Relaxed structures from a DFT study of these cases, among others:
- the reaction Cd(CH3)* + F* + CH4(g) → Cd(CH3)2* + HF(g) at a top Cd atom (originally bonded to 7 F) on CdF2(111)
- the reaction Cd(CH3)2* → Cd vacancy + Cd(CH3)2(g) at a top Cd atom (originally bonded to 7 F) on CdF2(111)
- the reaction Cd* + 2 F* → Cd vacancy + CdF2(g) at a top Cd atom (originally bonded to 7 F) on CdF2(111)
- the reaction Cd* + 2 F* + 2 CH4(g) → Cd vacancy + Cd(CH3)2(g) + 2 HF(g) at a top Cd atom (originally bonded to 7 F) on CdF2(111)
- the etch reaction CdF2(s) + 2 CH4(g) → Cd(CH3)2(g) + 2 HF(g) of bulk CdF2 (Fm-3m)
- the reaction Cd(CH3)* + F* + Al(CH3)3(g) → Cd(CH3)2* + AlF(CH3)2(g) at a top Cd atom (originally bonded to 7 F) on CdF2(111)
- the reaction Cd* + 2 F* + 2 Al(CH3)3(g) → Cd vacancy + Cd(CH3)2(g) + 2 AlF(CH3)2(g) at a top Cd atom (originally bonded to 7 F) on CdF2(111)
- a top Cd atom (originally bonded to 7 F) carrying 1 CH3 (the surface has 1 F fewer) on CdF2(111)

They can include metastable forms and reference structures, such as a clean host or a free molecule. Learned potentials proposed many of the starting structures, and made any amorphous part.

A slab (C2Cd36F70H6), relaxed in r2SCAN+rVV10 with the first 24 atoms held:
114
Lattice="13.1402 0 0 6.5701 11.3798 0 0 0 27.5" pbc="T T F"
F 0 -0.001 6.001
F 6.57 0 6.001
F 3.285 1.897 6.001
F 9.856 1.896 6
F 6.569 3.794 6.001
F 13.14 3.795 6.001
F 3.284 5.689 6.001
F 9.854 5.689 6.001
F 6.571 7.588 6.001
F 13.14 7.586 6.001
F 9.855 9.484 6
F 16.425 9.484 6.001
Cd 2.191 0 6.79
Cd 8.761 0 6.79
Cd 5.476 1.897 6.79
Cd 12.045 1.897 6.79
Cd 2.19 3.793 6.79
Cd 8.761 3.793 6.791
Cd 5.476 5.689 6.791
Cd 12.046 5.69 6.79
Cd 8.76 7.586 6.79
Cd 15.331 7.586 6.79
Cd 5.476 9.483 6.79
Cd 12.046 9.483 6.789
F 1.096 1.89 7.55
F 4.387 0.012 7.579
F 10.951 0.008 7.565
F 7.673 1.9 7.562
F 4.378 3.779 7.556
F 10.915 3.796 7.586
F 7.68 5.689 7.561
F 14.247 5.696 7.573
F 4.374 7.569 7.567
F 10.951 7.591 7.555
F 7.667 9.491 7.562
F 14.24 9.477 7.57
F 2.207 0.023 9.121
F 8.734 0.002 9.118
F 5.525 1.889 9.133
F 12.081 1.94 9.109
F 15.293 3.785 9.099
F 5.51 5.658 9.094
F 12.08 5.685 9.103
F 8.755 7.598 9.111
F 15.326 7.578 9.138
F 5.458 9.441 9.097
F 12.053 9.512 9.12
F 8.66 3.79 9.173
Cd 4.339 3.793 9.835
Cd 10.935 7.597 9.845
Cd 4.385 0.033 9.936
Cd 10.954 0 9.854
Cd 1.1 1.9 9.891
Cd 7.661 1.892 9.913
Cd 10.979 3.81 9.898
Cd 7.653 5.679 9.904
Cd 4.379 7.547 9.902
Cd 7.66 9.486 9.876
Cd 14.242 9.466 9.908
Cd 14.271 5.694 9.967
F 9.899 1.91 10.613
F 3.323 5.642 10.64
F 9.887 5.684 10.617
F 13.104 7.589 10.644
F 16.412 9.49 10.646
F 6.545 11.337 10.606
F 3.33 1.96 10.675
F 6.586 7.561 10.668
F 9.865 9.527 10.659
F 13.174 3.865 10.769
F 13.167 11.32 10.764
F 6.325 3.802 10.898
F 14.153 1.805 12.127
F 17.524 11.377 12.149
F 7.774 1.935 12.164
F 10.947 3.804 12.218
F 7.767 5.65 12.172
F 10.863 7.612 12.152
F 4.438 7.659 12.205
F 7.664 9.486 12.189
F 4.373 0.058 12.299
F 14.332 9.279 12.338
F 14.253 5.84 12.4
H 4.504 4.254 12.465
H 2.68 4.19 12.665
Cd 12.965 7.573 12.931
Cd 6.595 0.015 13.04
Cd 13.119 0.005 12.995
Cd 9.871 1.887 12.978
Cd 9.851 5.701 12.997
Cd 6.643 7.603 12.999
Cd 9.838 9.51 12.982
Cd 16.524 9.549 12.964
Cd 13.03 3.761 13.107
C 3.659 3.997 13.094
Cd 3.095 1.833 13.154
Cd 6.751 3.8 13.168
Cd 16.414 6.216 13.588
F 15.33 11.357 13.748
F 11.922 1.791 13.8
F 11.943 5.755 13.816
F 8.789 7.617 13.795
F 5.515 9.524 13.807
F 12.045 9.472 13.754
F 8.717 11.31 13.827
F 5.812 1.926 13.889
F 8.87 3.796 13.881
F 5.844 5.751 13.924
H 3.789 3.98 14.175
F 14.544 3.151 14.407
H 14.991 8.575 14.663
C 15.759 7.836 14.925
H 16.609 8.364 15.369
H 15.31 7.262 15.742

A slab (C2Cd36F70H6), relaxed in r2SCAN+rVV10 with the first 24 atoms held:
114
Lattice="13.1402 0 0 6.5701 11.3798 0 0 0 27.5" pbc="T T F"
F 0 -0.001 6.001
F 6.57 0 6.001
F 3.285 1.897 6.001
F 9.856 1.896 6
F 6.569 3.794 6.001
F 13.14 3.795 6.001
F 3.284 5.689 6.001
F 9.854 5.689 6.001
F 6.571 7.588 6.001
F 13.14 7.586 6.001
F 9.855 9.484 6
F 16.425 9.484 6.001
Cd 2.191 0 6.79
Cd 8.761 0 6.79
Cd 5.476 1.897 6.79
Cd 12.045 1.897 6.79
Cd 2.19 3.793 6.79
Cd 8.761 3.793 6.791
Cd 5.476 5.689 6.791
Cd 12.046 5.69 6.79
Cd 8.76 7.586 6.79
Cd 15.331 7.586 6.79
Cd 5.476 9.483 6.79
Cd 12.046 9.483 6.789
F 1.095 1.889 7.55
F 4.386 0.012 7.581
F 10.95 0.008 7.567
F 7.673 1.901 7.565
F 4.378 3.78 7.555
F 10.914 3.795 7.587
F 7.681 5.689 7.562
F 14.247 5.695 7.574
F 4.374 7.568 7.569
F 10.951 7.591 7.555
F 7.669 9.492 7.564
F 14.239 9.478 7.57
F 2.209 0.026 9.124
F 8.733 0.002 9.121
F 5.523 1.89 9.134
F 12.079 1.939 9.112
F 15.293 3.78 9.099
F 5.514 5.658 9.095
F 12.08 5.684 9.103
F 8.755 7.599 9.112
F 15.325 7.58 9.138
F 5.459 9.441 9.097
F 12.053 9.512 9.121
F 8.66 3.79 9.178
Cd 4.339 3.795 9.833
Cd 10.936 7.597 9.845
Cd 4.385 0.034 9.936
Cd 10.954 0 9.854
Cd 1.099 1.9 9.89
Cd 7.659 1.893 9.916
Cd 10.978 3.81 9.899
Cd 7.655 5.681 9.902
Cd 4.378 7.547 9.903
Cd 7.66 9.486 9.877
Cd 14.241 9.466 9.908
Cd 14.27 5.694 9.967
F 9.897 1.91 10.618
F 3.32 5.641 10.631
F 9.89 5.686 10.618
F 13.104 7.589 10.644
F 16.413 9.489 10.647
F 6.544 11.336 10.608
F 3.334 1.965 10.687
F 6.584 7.561 10.671
F 9.864 9.528 10.661
F 13.174 3.863 10.769
F 13.165 11.322 10.764
F 6.319 3.798 10.904
F 14.157 1.803 12.124
F 7.77 1.934 12.17
F 10.948 3.805 12.22
F 7.771 5.649 12.169
F 10.863 7.612 12.154
F 4.435 7.654 12.209
F 7.663 9.483 12.19
F 17.523 11.378 12.152
F 4.369 0.058 12.299
F 14.331 9.281 12.337
F 14.243 5.835 12.399
H 4.504 4.243 12.463
H 2.671 4.161 12.653
Cd 12.964 7.572 12.933
Cd 6.593 0.016 13.038
Cd 13.12 0.003 12.995
Cd 9.872 1.886 12.979
Cd 9.853 5.7 12.998
Cd 6.643 7.6 13
Cd 9.836 9.508 12.983
Cd 16.521 9.548 12.962
Cd 3.099 1.835 13.148
Cd 13.034 3.76 13.108
C 3.652 4.03 13.096
Cd 6.753 3.802 13.171
Cd 16.407 6.214 13.601
F 15.327 11.357 13.75
F 11.927 1.793 13.8
F 11.944 5.753 13.822
F 8.789 7.614 13.798
F 5.514 9.523 13.806
F 12.044 9.474 13.754
F 8.718 11.309 13.827
F 5.779 1.931 13.87
F 8.871 3.792 13.884
F 5.865 5.746 13.938
H 3.78 3.937 14.173
F 14.555 3.126 14.397
H 14.955 8.551 14.668
C 15.757 7.846 14.923
H 16.602 8.411 15.33
H 15.36 7.275 15.768

A slab (C2Cd36F70H6), relaxed in r2SCAN+rVV10 with the first 24 atoms held:
114
Lattice="13.1402 0 0 6.5701 11.3798 0 0 0 27.5" pbc="T T F"
F 0 -0.001 6.001
F 6.57 0 6.001
F 3.285 1.897 6.001
F 9.856 1.896 6
F 6.569 3.794 6.001
F 13.14 3.795 6.001
F 3.284 5.689 6.001
F 9.854 5.689 6.001
F 6.571 7.588 6.001
F 13.14 7.586 6.001
F 9.855 9.484 6
F 16.425 9.484 6.001
Cd 2.191 0 6.79
Cd 8.761 0 6.79
Cd 5.476 1.897 6.79
Cd 12.045 1.897 6.79
Cd 2.19 3.793 6.79
Cd 8.761 3.793 6.791
Cd 5.476 5.689 6.791
Cd 12.046 5.69 6.79
Cd 8.76 7.586 6.79
Cd 15.331 7.586 6.79
Cd 5.476 9.483 6.79
Cd 12.046 9.483 6.789
F 4.371 0.003 7.559
F 7.675 1.897 7.558
F 1.135 1.966 7.616
F 4.357 3.769 7.559
F 10.957 3.786 7.56
F 7.659 5.691 7.571
F 14.226 5.658 7.558
F 4.377 7.58 7.584
F 10.945 7.595 7.558
F 7.655 9.483 7.565
F 14.24 9.479 7.571
F 17.526 11.37 7.565
F 5.506 1.883 9.091
F 12.049 1.868 9.1
F 8.774 3.785 9.107
F 5.459 5.616 9.12
F 12.018 5.709 9.091
F 15.276 7.535 9.12
F 8.754 7.59 9.107
F 5.457 9.452 9.119
F 12.031 9.491 9.106
F 8.735 11.369 9.1
F 15.337 11.377 9.107
F 2.335 4.044 9.305
Cd 1.103 1.909 9.883
Cd 7.691 1.889 9.896
Cd 4.473 3.72 9.913
Cd 10.949 3.779 9.884
Cd 7.685 5.688 9.892
Cd 14.125 5.733 9.912
Cd 4.386 7.597 9.879
Cd 10.932 7.605 9.895
Cd 7.658 9.472 9.91
Cd 14.224 9.499 9.891
Cd 10.939 11.371 9.883
Cd 17.515 11.367 9.91
F 6.544 0.041 10.643
F 3.277 1.88 10.603
F 13.13 3.778 10.603
F 9.904 5.687 10.643
F 9.876 1.879 10.682
F 6.622 3.79 10.676
F 6.643 7.588 10.75
F 13.112 7.629 10.676
F 9.83 9.492 10.681
F 16.391 9.547 10.749
F 6.545 11.335 10.651
C 3.858 6.677 11.812
H 4.365 5.717 11.857
H 15.913 6.626 11.855
F 1.072 1.856 12.124
F 4.349 0.032 12.204
F 7.682 1.913 12.212
F 4.416 3.729 12.191
F 10.994 3.781 12.204
F 7.806 5.651 12.174
F 14.163 5.688 12.191
F 10.957 7.608 12.211
F 14.132 9.586 12.174
F 10.964 0.015 12.296
F 7.672 9.503 12.297
H 17.413 7.406 12.51
Cd 0.011 0.02 12.961
Cd 6.524 0.051 13.006
Cd 3.274 1.907 12.99
Cd 9.874 1.926 13.026
Cd 6.61 3.779 13.027
Cd 13.156 3.789 12.99
Cd 9.923 5.675 13.006
Cd 6.769 7.513 13.045
Cd 13.108 7.614 13.027
Cd 9.872 9.514 13.026
Cd 16.263 9.618 13.045
F 5.279 9.143 13.517
F 2.163 0.018 13.793
F 8.709 0.095 13.838
F 5.489 1.892 13.812
F 12.075 1.881 13.793
F 2.057 3.562 13.832
F 8.822 3.781 13.807
F 12.035 5.7 13.812
F 8.869 7.589 13.839
F 12.005 9.529 13.807
F 5.859 5.691 13.903
F 15.141 7.918 13.902
Cd 3.285 5.686 14.009
C 3.185 5.511 16.142
H 3.686 4.591 16.435
H 15.278 5.478 16.434
H 16.818 6.372 16.59

A slab (C2Cd36F70H6), relaxed in r2SCAN+rVV10 with the first 24 atoms held:
114
Lattice="13.1402 0 0 6.5701 11.3798 0 0 0 27.5" pbc="T T F"
F 0 -0.001 6.001
F 6.57 0 6.001
F 3.285 1.897 6.001
F 9.856 1.896 6
F 6.569 3.794 6.001
F 13.14 3.795 6.001
F 3.284 5.689 6.001
F 9.854 5.689 6.001
F 6.571 7.588 6.001
F 13.14 7.586 6.001
F 9.855 9.484 6
F 16.425 9.484 6.001
Cd 2.191 0 6.79
Cd 8.761 0 6.79
Cd 5.476 1.897 6.79
Cd 12.045 1.897 6.79
Cd 2.19 3.793 6.79
Cd 8.761 3.793 6.791
Cd 5.476 5.689 6.791
Cd 12.046 5.69 6.79
Cd 8.76 7.586 6.79
Cd 15.331 7.586 6.79
Cd 5.476 9.483 6.79
Cd 12.046 9.483 6.789
F 4.37 0.004 7.559
F 7.676 1.896 7.559
F 1.135 1.966 7.613
F 4.36 3.769 7.557
F 10.959 3.786 7.559
F 7.659 5.691 7.573
F 14.225 5.66 7.557
F 4.377 7.579 7.585
F 10.944 7.595 7.559
F 7.653 9.482 7.566
F 14.239 9.479 7.572
F 17.526 11.368 7.566
F 5.508 1.881 9.091
F 12.048 1.867 9.098
F 8.78 3.783 9.105
F 5.458 5.619 9.121
F 12.016 5.71 9.09
F 15.278 7.536 9.121
F 8.752 7.592 9.109
F 5.455 9.447 9.122
F 12.027 9.495 9.105
F 8.733 11.367 9.098
F 15.339 11.375 9.108
F 2.337 4.047 9.301
Cd 1.103 1.909 9.882
Cd 7.694 1.889 9.895
Cd 4.476 3.719 9.909
Cd 10.951 3.778 9.883
Cd 7.687 5.689 9.892
Cd 14.124 5.736 9.908
Cd 4.382 7.59 9.885
Cd 10.93 7.607 9.895
Cd 7.654 9.471 9.911
Cd 14.224 9.501 9.892
Cd 10.938 11.372 9.882
Cd 17.516 11.364 9.911
F 6.545 0.04 10.643
F 3.276 1.881 10.597
F 13.132 3.777 10.597
F 9.903 5.688 10.644
F 9.88 1.875 10.685
F 6.631 3.791 10.669
F 13.109 7.638 10.668
F 9.825 9.494 10.684
F 6.546 11.336 10.65
F 6.639 7.588 10.754
F 16.392 9.543 10.753
C 3.851 6.663 11.823
H 4.363 5.705 11.865
H 15.906 6.611 11.863
F 1.075 1.861 12.122
F 4.349 0.036 12.203
F 7.683 1.913 12.211
F 4.437 3.716 12.18
F 10.998 3.784 12.204
F 7.805 5.652 12.177
F 14.141 5.7 12.178
F 10.957 7.61 12.21
F 14.133 9.586 12.177
F 10.972 0.011 12.303
F 7.664 9.507 12.303
H 17.411 7.403 12.506
Cd 0.019 0.031 12.96
Cd 6.525 0.053 13.006
Cd 3.279 1.915 12.988
Cd 9.878 1.927 13.025
Cd 6.614 3.778 13.027
Cd 13.16 3.796 12.988
Cd 9.925 5.677 13.006
Cd 6.77 7.512 13.048
Cd 13.106 7.616 13.026
Cd 9.871 9.518 13.025
Cd 16.262 9.619 13.048
F 5.265 9.119 13.522
F 2.165 0.024 13.792
F 8.712 0.098 13.838
F 5.494 1.891 13.818
F 12.08 1.886 13.793
F 2.066 3.577 13.812
F 8.825 3.78 13.806
F 12.032 5.702 13.817
F 8.87 7.593 13.838
F 12.003 9.532 13.805
F 5.857 5.69 13.91
F 15.142 7.915 13.907
Cd 3.307 5.722 14.037
C 3.151 5.459 16.156
H 3.638 4.523 16.42
H 15.236 5.42 16.418
H 3.636 6.294 16.658
